Relaxed structures: R-3m RbSmO2(10-14) on Ia-3 Gd2O3(110)

6 cells of RbSmO2(10-14) on 2 of Gd2O3(110), with [1-210] along [001]; the film is strained by +0.0% and −1.6% in the plane and +0.9% along its normal. The learned potential PET-MAD placed the film on the substrate, for up to three pairs of terminations. DFT then relaxed up to 6 Å on each side of the interface, with the rest of the substrate held and the rest of the film rigid, and the same atoms of each slab alone.

The strained slab of R-3m RbSmO2(10-14) alone (84 O, 42 Rb and 42 Sm atoms), relaxed in r2SCAN+rVV10:
168
Lattice="6.1873 8.7502 0 -12.3746 8.7502 0 0 0 30.24" pbc="T T F"
Rb 0.094 0.618 6.952
Rb 2.156 3.534 6.952
Rb -6.094 4.992 6.952
Rb 4.219 6.451 6.952
Rb -4.031 7.909 6.952
Rb -1.969 10.826 6.952
O -3.168 5.112 7.17
O -1.106 8.028 7.17
O -9.356 9.487 7.17
O 0.956 10.945 7.17
O -7.293 12.403 7.17
O -5.231 15.32 7.17
Sm -3.039 2.832 7.396
Sm -0.977 5.749 7.396
Sm -9.226 7.207 7.396
Sm 1.086 8.665 7.396
Sm -7.164 10.124 7.396
Sm -5.102 13.041 7.396
O -0.703 3.369 7.512
O 1.359 6.286 7.512
O -6.89 7.744 7.512
O 3.422 9.203 7.512
O -4.828 10.661 7.512
O -2.766 13.578 7.512
O -2.89 2.727 9.627
O -0.828 5.643 9.627
O -9.077 7.102 9.627
O 1.235 8.56 9.627
O -7.015 10.018 9.627
O -4.953 12.935 9.627
Sm -0.56 3.267 9.842
Sm 1.503 6.183 9.842
Sm -6.747 7.642 9.842
Sm 3.565 9.1 9.842
Sm -4.685 10.558 9.842
Sm -2.622 13.475 9.842
Rb -3.738 5.508 9.884
Rb -1.676 8.425 9.884
Rb -9.925 9.884 9.884
Rb 0.387 11.342 9.884
Rb -7.863 12.8 9.884
Rb -5.8 15.717 9.884
O -0.388 0.957 10.091
O 1.674 3.874 10.091
O -6.575 5.332 10.091
O 3.737 6.79 10.091
O -4.513 8.249 10.091
O -2.45 11.165 10.091
O -0.456 3.24 12.256
O 1.607 6.157 12.256
O -6.643 7.615 12.256
O 3.669 9.074 12.256
O -4.581 10.532 12.256
O -2.518 13.449 12.256
Sm -0.337 0.894 12.483
Rb -3.427 3.083 12.485
Sm 1.725 3.811 12.483
Sm -6.524 5.269 12.483
Rb -1.364 5.999 12.485
Sm 3.788 6.728 12.483
Rb -9.614 7.458 12.485
Sm -4.462 8.186 12.483
Rb 0.698 8.916 12.485
Rb -7.552 10.374 12.485
Sm -2.399 11.103 12.483
Rb -5.489 13.291 12.485
O -4.341 5.839 12.71
O -2.278 8.756 12.71
O -10.528 10.214 12.71
O -0.216 11.673 12.71
O -8.466 13.131 12.71
O -6.403 16.048 12.71
O -0.156 0.841 14.891
O 1.907 3.757 14.891
O -6.343 5.216 14.891
O 3.969 6.674 14.891
O -4.281 8.133 14.891
O -2.218 11.049 14.891
Rb -1.064 3.6 15.12
Sm -4.162 5.787 15.118
Rb 0.998 6.516 15.12
Rb -7.252 7.975 15.12
Sm -2.099 8.703 15.118
Rb 3.061 9.433 15.12
Sm -10.349 10.162 15.118
Rb -5.189 10.891 15.12
Sm -0.037 11.62 15.118
Sm -8.287 13.078 15.118
Rb -3.127 13.808 15.12
Sm -6.224 15.995 15.118
O -4.041 3.439 15.346
O -1.978 6.356 15.346
O -10.228 7.815 15.346
O 0.084 9.273 15.346
O -8.166 10.731 15.346
O -6.103 13.648 15.346
O -3.981 5.733 17.526
O -1.918 8.65 17.526
O -10.168 10.108 17.526
O 0.144 11.566 17.526
O -8.106 13.025 17.526
O -6.043 15.941 17.526
Rb -0.764 1.2 17.755
Sm -3.862 3.387 17.753
Rb 1.298 4.117 17.755
Rb -6.952 5.575 17.755
Sm -1.8 6.304 17.753
Rb 3.361 7.033 17.755
Sm -10.049 7.762 17.753
Rb -4.889 8.492 17.755
Sm 0.263 9.22 17.753
Sm -7.987 10.679 17.753
Rb -2.827 11.408 17.755
Sm -5.925 13.595 17.753
O -1.679 3.957 17.98
O 0.384 6.873 17.98
O -7.866 8.332 17.98
O 2.446 9.79 17.98
O -5.803 11.248 17.98
O -3.741 14.165 17.98
O -3.81 3.319 20.038
O -1.747 6.236 20.038
O -9.997 7.694 20.038
O 0.315 9.152 20.038
O -7.934 10.611 20.038
O -5.872 13.527 20.038
Sm -1.613 3.95 20.314
Rb -4.601 6.075 20.309
Sm 0.45 6.866 20.314
Sm -7.8 8.325 20.314
Rb -2.538 8.992 20.309
Sm 2.512 9.783 20.314
Rb -10.788 10.45 20.309
Sm -5.738 11.241 20.314
Rb -0.476 11.909 20.309
Rb -8.726 13.367 20.309
Sm -3.675 14.158 20.314
Rb -6.663 16.284 20.309
O -1.396 1.611 20.522
O 0.666 4.528 20.522
O -7.583 5.986 20.522
O 2.729 7.445 20.522
O -5.521 8.903 20.522
O -3.458 11.82 20.522
O -1.494 3.864 22.571
O 0.568 6.78 22.571
O -7.682 8.239 22.571
O 2.631 9.697 22.571
O -5.619 11.156 22.571
O -3.557 14.072 22.571
Sm -1.246 1.505 22.682
Sm 0.816 4.422 22.682
Sm -7.433 5.88 22.682
Sm 2.879 7.339 22.682
Sm -5.371 8.797 22.682
Sm -3.309 11.714 22.682
O 0.889 2.18 22.943
O 2.952 5.096 22.943
O -5.298 6.555 22.943
O 5.014 8.013 22.943
O -3.236 9.472 22.943
O -1.173 12.388 22.943
Rb -4.369 3.721 23.218
Rb -2.307 6.638 23.218
Rb -10.557 8.096 23.218
Rb -0.244 9.555 23.218
Rb -8.494 11.013 23.218
Rb -6.432 13.93 23.218

The interface (80 Gd, 204 O, 42 Rb and 42 Sm atoms), relaxed in r2SCAN+rVV10:
368
Lattice="6.1873 8.7502 0 -12.3746 8.7502 0 0 0 50.4" pbc="T T F"
O -7.148 9.618 7.648
O 2.133 9.618 7.648
Gd 1.771 5.185 7.719
O -3.78 8.121 7.687
O 5.501 8.121 7.687
Gd -1.323 13.935 7.719
O -5.309 5.198 7.766
O -8.402 13.948 7.766
O -0.416 5.6 7.878
Gd -1.784 7.336 7.918
Gd -7.927 11.725 7.914
Gd 1.354 11.725 7.914
O -3.51 14.35 7.878
Gd -4.878 16.086 7.918
O 2.098 3.131 7.992
O -0.996 11.882 7.992
O -2.712 3.303 8.054
Gd -4.987 9.948 8.07
Gd 4.294 9.948 8.07
O -5.806 12.053 8.054
O -10.045 8.646 9.246
O -0.764 8.646 9.246
Gd -4.83 6.703 9.267
Gd 4.451 6.703 9.267
O -7.197 6.516 9.388
O 2.084 6.516 9.388
O -0.491 2.303 9.539
Gd -1.507 4.33 9.504
O -3.585 11.053 9.539
Gd -4.601 13.081 9.504
Gd -7.763 8.736 9.568
Gd 1.518 8.736 9.568
O -2.595 6.398 9.675
O -5.688 15.149 9.675
Gd -10.669 10.774 9.848
Gd -1.388 10.774 9.848
O -5.512 8.861 9.913
O 3.769 8.861 9.913
O -8.318 10.929 9.915
O 0.962 10.929 9.915
O -2.601 3.291 11.311
O -5.173 5.671 11.288
Gd -1.333 7.495 11.27
O -5.694 12.041 11.311
O -8.266 14.421 11.288
Gd -4.427 16.245 11.27
O -0.475 5.331 11.4
O -3.569 14.081 11.4
Gd -1.362 1.392 11.476
O 2.074 3.515 11.547
Gd -7.538 5.739 11.485
Gd 1.743 5.739 11.485
Gd -4.455 10.142 11.476
O -1.02 12.266 11.547
O -8.447 7.917 11.633
O 0.834 7.917 11.633
O -11.51 9.545 11.648
O -2.229 9.545 11.648
Gd -4.825 3.442 11.707
Gd -7.919 12.193 11.707
O -5.331 8.743 12.997
O 3.95 8.743 12.997
Gd -1.741 4.512 13.078
O -2.355 6.801 13.091
Gd -4.835 13.262 13.078
O -5.448 15.552 13.091
O -8.542 10.623 13.221
O 0.739 10.623 13.221
Gd 1.547 2.188 13.316
Gd -4.641 6.563 13.316
Gd 4.641 6.563 13.316
Gd -1.547 10.938 13.316
O -0.739 2.502 13.41
O -3.833 11.252 13.41
O -6.926 6.324 13.541
O 2.355 6.324 13.541
O -3.95 4.383 13.635
Gd -7.54 8.613 13.553
Gd 1.741 8.613 13.553
O -7.043 13.133 13.635
Gd -1.353 0.957 14.973
O 2.238 3.554 15.044
Gd -4.447 9.707 14.973
O -0.856 12.304 15.044
O -0.856 5.189 15.057
O -11.365 9.626 15.139
O -2.084 9.626 15.139
O -3.95 13.939 15.057
Gd -1.741 7.382 15.21
Gd -7.928 11.757 15.21
Gd 1.353 11.757 15.21
Gd -4.835 16.132 15.21
O -8.792 7.807 15.282
O 0.489 7.807 15.282
Gd -7.928 5.606 15.448
Gd 1.353 5.606 15.448
O -4.104 7.485 15.364
O 5.177 7.485 15.364
O -6.676 9.857 15.376
O 2.605 9.857 15.376
O -3.833 4.3 16.785
O -6.926 13.05 16.785
O -1.01 2.14 16.88
Gd 1.353 2.325 16.867
O -4.104 10.891 16.88
Gd -1.741 11.075 16.867
O -6.676 6.7 17.011
O 2.605 6.7 17.011
Gd -1.547 4.375 17.105
Gd -7.734 8.75 17.105
Gd 1.547 8.75 17.105
Gd -4.641 13.125 17.105
O -8.792 10.8 17.199
O 0.489 10.8 17.199
Gd -4.447 6.426 17.342
O -2.084 6.61 17.33
Gd -7.54 15.176 17.342
O -5.177 15.36 17.33
O 0.739 4.45 17.424
O -2.355 13.201 17.424
Gd -4.447 3.144 18.762
O -8.792 7.643 18.833
O 0.489 7.643 18.833
O -11.364 10.015 18.846
O -2.083 10.015 18.846
Gd -7.54 11.894 18.762
O -6.676 9.694 18.928
O 2.605 9.693 18.928
Gd -1.353 1.368 18.999
Gd -7.54 5.743 18.999
Gd 1.741 5.743 18.999
Gd -4.447 10.118 18.999
O -4.104 7.875 19.071
O 5.177 7.875 19.071
O -2.238 3.562 19.153
O -5.331 5.196 19.165
Gd -11.022 7.794 19.237
Gd -1.741 7.794 19.237
O -5.331 12.312 19.153
O -8.425 13.946 19.165
O 0.818 4.34 20.541
O -8.604 11.144 20.603
O -2.191 13.17 20.629
Gd -7.956 8.876 20.651
Gd 1.356 8.907 20.656
O 0.773 11.195 20.692
O -2.372 6.22 20.78
O -5.443 15.034 20.846
Gd 1.504 2.136 20.889
Gd -4.66 6.525 20.879
Gd 4.658 6.614 20.9
Gd -1.513 10.979 20.889
O -6.933 6.877 21.023
O 2.354 6.895 20.964
Gd -1.376 4.187 21.116
O -3.78 10.768 21.052
Gd -4.396 13.054 21.095
O -0.784 1.898 21.171
O -10.165 8.729 21.247
O -0.865 8.769 21.215
Gd 1.753 5.322 22.472
O -3.969 7.943 22.561
O -7.012 9.626 22.564
O -8.319 14.011 22.633
Gd -7.504 5.38 22.674
O 5.285 7.897 22.728
O 2.229 9.529 22.65
Gd -7.914 11.799 22.663
O -5.182 5.272 22.753
Gd -1.792 7.373 22.756
O -5.68 12.207 22.783
O 2.064 3.131 22.871
O -2.554 3.396 22.948
O -0.459 5.541 22.855
Gd -4.786 10.038 22.921
Gd 1.363 11.736 22.864
O -0.993 11.88 22.965
O -3.56 14.25 23.04
Gd -4.853 16.148 22.967
Gd 4.429 9.95 23.223
Gd 4.348 6.588 24.429
Gd -4.781 6.878 24.372
O -0.897 8.655 24.351
O -10.003 8.832 24.402
O -3.504 11.121 24.426
Gd -1.341 4.5 24.525
O -2.728 6.174 24.61
O 1.976 6.196 24.558
O -7.052 6.649 24.642
Gd 1.388 8.573 24.599
Gd -7.657 8.941 24.637
Gd -4.704 13.039 24.561
O -5.913 14.869 24.643
O -8.268 11.139 24.721
O -0.424 2.363 24.759
O -5.347 8.977 24.797
Gd -1.377 10.681 24.841
O 0.897 10.825 24.848
Gd -10.507 10.924 24.812
O 3.652 8.627 24.946
Rb -3.975 4.486 26.737
O -0.655 4.843 26.654
O -4.937 12.19 26.745
Rb -1.703 7.517 26.798
O 1.304 7.932 26.838
Sm -4.765 9.771 26.82
Sm 1.576 5.61 26.852
O -7.159 9.098 26.887
O 1.784 3.031 27.047
Sm -6.963 6.751 27.106
Rb -7.718 12.088 27.069
Sm -0.61 2.529 27.181
O 3.838 6.161 27.152
O -4.604 7.337 27.174
Sm 3.569 8.588 27.244
Rb -9.981 8.83 27.24
O -2.3 10.394 27.15
O -2.953 14.916 27.187
O -2.78 2.099 27.315
Rb -5.729 15.053 27.255
Sm -2.764 12.718 27.404
O -0.501 13.193 27.432
O 5.825 9.003 27.509
Rb 0.607 10.559 27.475
O 1.611 5.388 29.25
O -4.61 9.713 29.249
O -0.418 2.548 29.527
Rb -1.377 5.245 29.512
O -6.71 6.806 29.472
Sm 1.83 3.057 29.649
Sm -4.43 7.372 29.564
O 3.598 8.299 29.585
Rb -7.5 9.593 29.638
O -2.656 12.601 29.588
Sm 3.846 5.983 29.673
Rb 0.688 8.071 29.694
Sm -2.355 10.229 29.696
Rb -5.526 12.482 29.705
Sm 5.898 8.915 29.787
Sm -0.28 13.234 29.762
Rb -3.336 2.367 29.89
O -4.235 5.052 29.921
O -2.163 7.959 29.927
Rb -3.401 15.446 29.855
O -10.382 9.475 29.965
O -0.127 10.895 30.014
O -8.314 12.399 29.952
O -6.275 15.307 29.981
O 1.905 2.982 32.098
O 3.968 5.899 32.098
O -4.282 7.357 32.098
O 6.03 8.816 32.098
O -2.22 10.274 32.098
O -0.157 13.191 32.098
Rb -1.066 2.824 32.327
Sm -4.163 5.011 32.325
Rb 0.997 5.741 32.327
Rb -7.253 7.199 32.327
Sm -2.101 7.928 32.325
Rb 3.059 8.658 32.327
Sm -10.351 9.386 32.325
Rb -5.191 10.116 32.327
Sm -0.039 10.845 32.325
Sm -8.288 12.303 32.325
Rb -3.128 13.033 32.327
Sm -6.226 15.22 32.325
O -1.98 5.581 32.553
O 0.082 8.498 32.553
O -8.167 9.956 32.553
O 2.145 11.414 32.553
O -6.105 12.873 32.553
O -4.042 15.79 32.553
O -3.982 4.958 34.733
O -1.92 7.875 34.733
O -10.17 9.333 34.733
O 0.143 10.791 34.733
O -8.107 12.25 34.733
O -6.045 15.166 34.733
Rb 1.297 3.341 34.962
Sm -1.801 5.529 34.96
Rb 3.359 6.258 34.962
Rb -4.891 7.717 34.962
Sm 0.261 8.445 34.96
Rb 5.421 9.175 34.962
Sm -7.989 9.904 34.96
Rb -2.828 10.633 34.962
Sm 2.324 11.362 34.96
Sm -5.926 12.82 34.96
Rb -0.766 13.55 34.962
Sm -3.864 15.737 34.96
O -1.68 3.181 35.188
O 0.382 6.098 35.188
O -7.867 7.557 35.188
O 2.445 9.015 35.188
O -5.805 10.473 35.188
O -3.743 13.39 35.188
O -1.62 5.475 37.368
O 0.442 8.392 37.368
O -7.807 9.85 37.368
O 2.505 11.308 37.368
O -5.745 12.767 37.368
O -3.682 15.684 37.368
Sm -1.501 3.129 37.595
Rb -4.591 5.317 37.597
Sm 0.561 6.046 37.595
Sm -7.689 7.504 37.595
Rb -2.528 8.234 37.597
Sm 2.624 8.962 37.595
Rb -10.778 9.692 37.597
Sm -5.626 10.421 37.595
Rb -0.466 11.15 37.597
Rb -8.716 12.609 37.597
Sm -3.564 13.337 37.595
Rb -6.653 15.525 37.597
O 0.682 3.699 37.823
O 2.745 6.615 37.823
O -5.505 8.074 37.823
O 4.807 9.532 37.823
O -3.443 10.99 37.823
O -1.38 13.907 37.823
O -1.449 3.061 39.88
O 0.614 5.977 39.88
O -7.636 7.436 39.88
O 2.676 8.894 39.88
O -5.574 10.353 39.88
O -3.511 13.269 39.88
Sm 0.748 3.691 40.156
Rb -2.24 5.817 40.151
Sm 2.811 6.608 40.156
Sm -5.439 8.067 40.156
Rb -0.178 8.734 40.151
Sm 4.873 9.525 40.156
Rb -8.427 10.193 40.151
Sm -3.377 10.983 40.156
Rb 1.885 11.651 40.151
Rb -6.365 13.109 40.151
Sm -1.314 13.9 40.156
Rb -4.303 16.026 40.151
O -5.223 5.728 40.364
O -3.16 8.645 40.364
O -11.41 10.103 40.364
O -1.098 11.562 40.364
O -9.347 13.02 40.364
O -7.285 15.937 40.364
O 0.867 3.606 42.413
O 2.929 6.522 42.413
O -5.321 7.981 42.413
O 4.992 9.439 42.413
O -3.258 10.898 42.413
O -1.196 13.814 42.413
Sm -5.073 5.622 42.524
Sm -3.01 8.539 42.524
Sm -11.26 9.997 42.524
Sm -0.948 11.456 42.524
Sm -9.197 12.914 42.524
Sm -7.135 15.831 42.524
O -2.937 6.297 42.785
O -0.875 9.213 42.785
O -9.125 10.672 42.785
O 1.188 12.13 42.785
O -7.062 13.589 42.785
O -5 16.505 42.785
Rb -2.008 3.463 43.06
Rb 0.054 6.38 43.06
Rb -8.196 7.838 43.06
Rb 2.117 9.297 43.06
Rb -6.133 10.755 43.06
Rb -4.071 13.672 43.06
